Relaxed point defects in MoSc2Al3 (R-3m)

Each is one defect in a periodic cell, named by the atoms that it adds and removes. Nearby atoms may have rearranged, and its site needn't be the most stable one. Unless it was free, the lattice is the bulk crystal's, which may come from another functional.

One Sc vacancy (Al24Mo8Sc15, net moment 0.8 μB), relaxed in r2SCAN:
47
Lattice="5.3724 -3.0955 -8.6819 5.3724 3.0955 8.6819 0 -0.0176 26.0519" pbc="T T T"
Al 1.33 -0.766 -2.138
Sc 5.372 -3.1 -0.626
Mo 0 -0.001 0.037
Mo 5.372 -0.009 -0.013
Al 5.372 -1.555 2.166
Al 1.351 0.777 2.203
Al 4.03 0.771 2.164
Al 6.715 0.771 2.164
Al 9.394 0.777 2.203
Sc 2.601 -1.503 3.884
Sc 8.144 -1.503 3.884
Sc 5.372 0.006 4.822
Al 4.028 -2.329 6.493
Al 6.717 -2.329 6.493
Al 2.713 0.011 6.508
Al 8.031 0.011 6.508
Al 4.043 2.33 6.544
Sc 5.372 -0.005 8.189
Mo 2.677 -1.55 8.673
Mo 8.068 -1.55 8.673
Sc 2.685 1.543 9.189
Sc 8.059 1.543 9.189
Al 1.34 -0.78 10.85
Al 4.026 -0.782 10.849
Al 6.719 -0.782 10.849
Al 9.405 -0.78 10.85
Al 5.372 1.535 10.885
Sc 5.372 -3.108 12.55
Mo 5.372 -0.094 13.033
Mo 0 -0.009 13.01
Al 5.372 -1.576 15.232
Al 4.027 0.732 15.189
Al 6.717 0.732 15.189
Sc 2.686 -1.561 16.875
Sc 8.059 -1.561 16.875
Sc 5.372 -0.012 17.872
Al 2.69 -0.011 19.532
Al 8.055 -0.011 19.532
Sc 5.372 -0.11 21.252
Mo 2.614 -1.523 21.719
Sc 2.678 1.53 22.189
Sc 8.067 1.53 22.189
Al 4.002 -0.774 23.876
Al 6.742 -0.774 23.876
Al 5.372 1.534 23.858
Sc 5.372 3.082 26.536
Mo 2.758 1.572 30.401

One Mo vacancy (Al24Mo7Sc16), relaxed in r2SCAN:
47
Lattice="5.3724 -3.0955 -8.6819 5.3724 3.0955 8.6819 0 -0.0176 26.0519" pbc="T T T"
Al 4.046 -2.331 -6.528
Mo 2.686 -1.548 -4.341
Mo 5.372 0 0
Sc 2.735 -1.58 0.504
Al 5.372 -1.55 2.178
Al 1.327 0.765 2.154
Al 3.998 0.763 2.156
Al 6.747 0.763 2.156
Sc 2.668 -1.542 3.841
Mo 2.686 1.548 4.341
Sc 5.372 0.019 4.844
Al 4.027 -2.328 6.508
Al 2.71 0.017 6.529
Al 8.034 0.017 6.529
Sc 5.372 -0.055 8.182
Sc 0 -0.005 8.169
Mo 2.686 -1.557 8.685
Sc 2.638 1.516 9.186
Al 4.035 -0.751 10.841
Al 6.71 -0.751 10.841
Al 5.372 1.561 10.841
Al 1.346 -0.785 10.863
Sc 2.705 1.553 12.522
Sc 5.372 -3.107 12.595
Mo 0 -0.009 13.026
Mo 5.372 -0.009 13.026
Sc 2.705 -1.571 13.53
Sc 5.372 3.09 13.457
Al 5.372 -1.578 15.21
Al 4.035 0.734 15.211
Al 6.71 0.734 15.211
Al 1.346 0.767 15.189
Sc 2.638 -1.534 16.866
Mo 2.686 1.539 17.367
Sc 0 -0.013 17.883
Sc 5.372 0.037 17.87
Al 2.71 -0.035 19.523
Al 8.034 -0.035 19.523
Al 4.027 2.311 19.544
Sc 5.372 -0.036 21.208
Sc 2.667 1.525 22.211
Al 1.327 -0.782 23.898
Al 3.998 -0.781 23.896
Al 6.747 -0.781 23.896
Al 5.372 1.533 23.874
Sc 2.735 1.562 25.548
Al 4.046 2.313 32.58

One Al vacancy (Al23Mo8Sc16, net moment 0.3 μB), relaxed in r2SCAN:
47
Lattice="5.3724 -3.0955 -8.6819 5.3724 3.0955 8.6819 0 -0.0176 26.0519" pbc="T T T"
Al 6.73 -0.859 -2.153
Mo 5.384 -0.018 -0.008
Sc 2.686 -1.542 0.503
Al 5.372 -1.552 2.172
Al 1.341 0.773 2.173
Al 4.031 0.773 2.173
Sc 2.686 -1.543 3.833
Mo 8.059 1.542 4.344
Mo 5.361 -3.086 4.352
Sc 5.418 0.007 4.825
Sc 10.699 0.007 4.825
Al 4.015 -2.245 6.497
Al 8.059 -0.004 6.513
Al 4.015 2.237 6.529
Sc 5.418 -0.015 8.201
Sc 10.699 -0.015 8.201
Mo 8.059 -1.551 8.682
Mo 5.361 3.078 8.674
Sc 5.366 -3.098 9.178
Sc 2.686 1.534 9.193
Al 1.341 -0.782 10.853
Al 4.031 -0.782 10.853
Al 6.717 -0.784 10.864
Al 5.372 1.543 10.854
Sc 2.686 1.533 12.523
Mo 5.384 0.009 13.034
Sc 8.059 -1.544 13.526
Al 5.372 -1.561 15.198
Al 1.344 0.76 15.194
Al 4.028 0.76 15.194
Al 6.73 0.85 15.178
Sc 8.059 -1.524 16.882
Mo 8.059 1.496 17.358
Sc 5.379 -0.003 17.86
Al 4.028 -2.338 19.532
Al 2.686 -0.013 19.539
Al 8.059 -0.013 19.539
Al 4.028 2.312 19.546
Sc 5.379 -0.024 21.218
Mo 8.059 -1.523 21.72
Sc 8.059 1.498 22.196
Al 1.344 -0.787 23.884
Al 4.028 -0.787 23.884
Al 5.372 1.535 23.88
Sc 8.059 1.517 25.552
Al 6.717 0.758 28.214
Sc 5.366 3.072 29.9
